Relaxed structures: P42/mnm MoO2(101) on Pbcm CaNb2O4(010)

1 cell of MoO2(101) on 1 of CaNb2O4(010), with [010] along [100]; the film is strained by +4.0% and +2.8% in the plane and −2.2% along its normal. The learned potential PET-MAD placed the film on the substrate, for up to three pairs of terminations. DFT then relaxed up to 6 Å on each side of the interface, with the rest of the substrate held and the rest of the film rigid, and the same atoms of each slab alone.

The interface (8 Ca, 10 Mo, 16 Nb and 52 O atoms), relaxed in r2SCAN+rVV10:
86
Lattice="5.0485 0 0 0 5.8308 0 0 0 48" pbc="T T F"
Ca 0.886 4.374 6.538
O 0.046 0.006 7.898
O 0.048 2.904 7.897
O 2.581 4.37 7.882
O 2.55 1.453 7.967
Nb 1.738 0.007 9.218
Nb 4.227 1.455 9.186
Nb 1.739 2.902 9.217
Nb 4.24 4.37 9.178
O 2.591 1.455 10.509
O 0.025 2.923 10.528
O 2.572 4.371 10.487
O 0.023 5.822 10.529
Ca 0.966 1.458 12.116
Ca 4.082 4.373 12.201
O 5.01 0.027 13.795
O 5.01 2.888 13.795
O 2.487 4.373 13.82
O 2.457 1.458 13.862
Nb 3.311 0 15.128
Nb 3.311 2.915 15.128
Nb 0.804 4.373 15.084
Nb 0.804 1.458 15.173
O 2.487 1.458 16.437
O 2.457 4.373 16.395
O 5.01 2.942 16.462
O 5.01 5.804 16.462
Ca 4.082 1.458 18.055
Ca 0.966 4.373 18.141
O 0.039 0.027 19.735
O 0.039 2.888 19.735
O 2.592 1.458 19.802
O 2.561 4.373 19.759
Nb 4.245 4.373 21.024
Nb 1.738 0 21.068
Nb 4.245 1.458 21.113
Nb 1.738 2.915 21.068
O 2.592 4.373 22.334
O 2.561 1.458 22.377
O 0.039 2.942 22.402
O 0.039 5.804 22.402
Ca 0.966 1.458 23.995
Ca 4.082 4.373 24.081
O 5.008 0.038 25.663
O 2.448 1.485 25.72
O 5.01 2.924 25.663
O 2.464 4.4 25.682
Nb 3.297 0.019 26.973
Nb 0.793 1.483 27.02
Nb 3.296 2.949 26.972
Nb 0.805 4.4 27.002
O 2.483 4.4 28.191
O 4.973 0.028 28.268
O 2.488 1.486 28.256
O 4.979 2.941 28.266
Ca 4.125 1.504 29.791
O 2.792 0.093 31.149
O 2.776 2.957 31.103
Mo 3.895 4.464 31.63
Mo 1.673 1.565 31.698
O 0.04 2.421 32.084
O 0.375 5.339 32.215
O 2.971 4.216 33.324
O 2.525 1.288 33.398
Mo 4.028 2.521 34.073
Mo 1.483 5.428 34.075
O 0.069 0.883 34.562
O 0.386 3.788 34.56
O 2.601 0.01 35.649
O 2.918 2.936 35.64
Mo 4.019 1.313 36.195
Mo 1.494 4.224 36.197
O 0.455 2.534 36.89
O 0 5.451 36.894
O 2.968 1.298 37.939
O 2.539 4.213 37.94
Mo 1.564 2.493 38.652
Mo 3.948 5.41 38.651
O 0.379 0.898 39.178
O 0.08 3.812 39.174
O 2.618 2.847 40.342
O 2.891 5.763 40.349
Mo 1.308 1.297 40.781
Mo 4.203 4.215 40.779
O 0.139 2.59 41.462
O 0.325 5.502 41.458

The strained slab of P42/mnm MoO2(101) alone (10 Mo and 20 O atoms), relaxed in r2SCAN+rVV10:
30
Lattice="5.0485 0 0 0 5.8308 0 0 0 24" pbc="T T F"
O 2.727 0.332 6.852
O 2.738 3.247 6.853
Mo 1.645 1.868 7.394
Mo 3.819 4.784 7.395
O 0.078 2.698 7.954
O 0.337 5.614 7.954
O 2.517 1.578 9.085
O 2.947 4.495 9.086
Mo 4.013 2.789 9.807
Mo 1.45 5.703 9.81
O 0.053 1.159 10.314
O 0.361 4.075 10.315
O 2.576 0.289 11.387
O 2.887 3.206 11.386
Mo 3.995 1.592 11.938
Mo 1.471 4.503 11.939
O 0.431 2.812 12.632
O 5.024 5.73 12.637
O 2.944 1.576 13.681
O 2.516 4.491 13.683
Mo 1.541 2.771 14.394
Mo 3.924 5.689 14.393
O 0.355 1.176 14.92
O 0.056 4.09 14.917
O 2.867 0.21 16.091
O 2.594 3.125 16.084
Mo 1.285 1.575 16.523
Mo 4.18 4.493 16.521
O 0.115 2.868 17.204
O 0.301 5.78 17.201

The interface (8 Ca, 10 Mo, 16 Nb and 52 O atoms), relaxed in r2SCAN+rVV10:
86
Lattice="5.0485 0 0 0 5.8308 0 0 0 50.4" pbc="T T F"
Ca 4.236 1.464 7.647
O 0.015 0.055 9.16
O 2.597 1.456 9.154
O 0.018 2.857 9.163
O 2.575 4.369 9.152
Nb 1.731 2.927 10.412
Nb 4.239 4.371 10.377
Nb 1.731 5.815 10.41
Nb 4.232 1.456 10.535
O 2.532 1.456 11.737
O 2.583 4.372 11.684
O 0.043 2.955 11.778
O 0.044 5.791 11.777
Ca 0.966 1.458 13.354
Ca 4.082 4.373 13.44
O 5.01 0.027 15.034
O 5.01 2.888 15.034
O 2.457 1.458 15.101
O 2.487 4.373 15.059
Nb 0.804 4.373 16.323
Nb 3.311 0 16.367
Nb 0.804 1.458 16.412
Nb 3.311 2.915 16.367
O 2.457 4.373 17.633
O 2.487 1.458 17.676
O 5.01 2.942 17.701
O 5.01 5.804 17.701
Ca 4.082 1.458 19.294
Ca 0.966 4.373 19.38
O 0.039 0.027 20.974
O 2.592 1.458 21.041
O 0.039 2.888 20.974
O 2.561 4.373 20.998
Nb 1.738 0 22.307
Nb 1.738 2.915 22.307
Nb 4.245 4.373 22.263
Nb 4.245 1.458 22.352
O 2.561 1.458 23.616
O 0.039 2.942 23.64
O 2.592 4.373 23.573
O 0.039 5.804 23.64
Ca 0.966 1.458 25.234
Ca 4.082 4.373 25.32
O 5.004 0.06 26.889
O 5.006 2.905 26.892
O 2.517 4.401 26.933
O 2.453 1.489 26.975
Nb 0.822 4.4 28.142
Nb 3.311 0.047 28.245
Nb 0.802 1.488 28.285
Nb 3.314 2.927 28.252
O 2.483 1.485 29.476
O 5.033 3.006 29.492
O 2.448 4.405 29.469
O 5.023 5.802 29.485
Ca 0.864 4.452 31.105
O 2.229 0.068 32.397
O 2.211 3.037 32.447
Mo 1.113 1.581 32.936
Mo 3.327 4.517 33.009
O 4.97 5.346 33.388
O 4.626 2.426 33.526
O 2.035 1.293 34.626
O 2.479 4.192 34.706
Mo 3.52 2.506 35.381
Mo 0.978 5.427 35.384
O 4.621 0.866 35.867
O 4.936 3.793 35.87
O 2.087 0.014 36.947
O 2.402 2.919 36.955
Mo 3.514 1.307 37.502
Mo 0.989 4.218 37.504
O 4.998 2.528 38.197
O 4.543 5.445 38.201
O 2.463 1.291 39.246
O 2.034 4.207 39.247
Mo 1.059 2.486 39.959
Mo 3.442 5.404 39.958
O 4.922 0.892 40.485
O 4.623 3.806 40.481
O 2.112 2.841 41.649
O 2.386 5.757 41.655
Mo 0.803 1.291 42.088
Mo 3.698 4.208 42.086
O 4.682 2.583 42.768
O 4.869 5.496 42.765
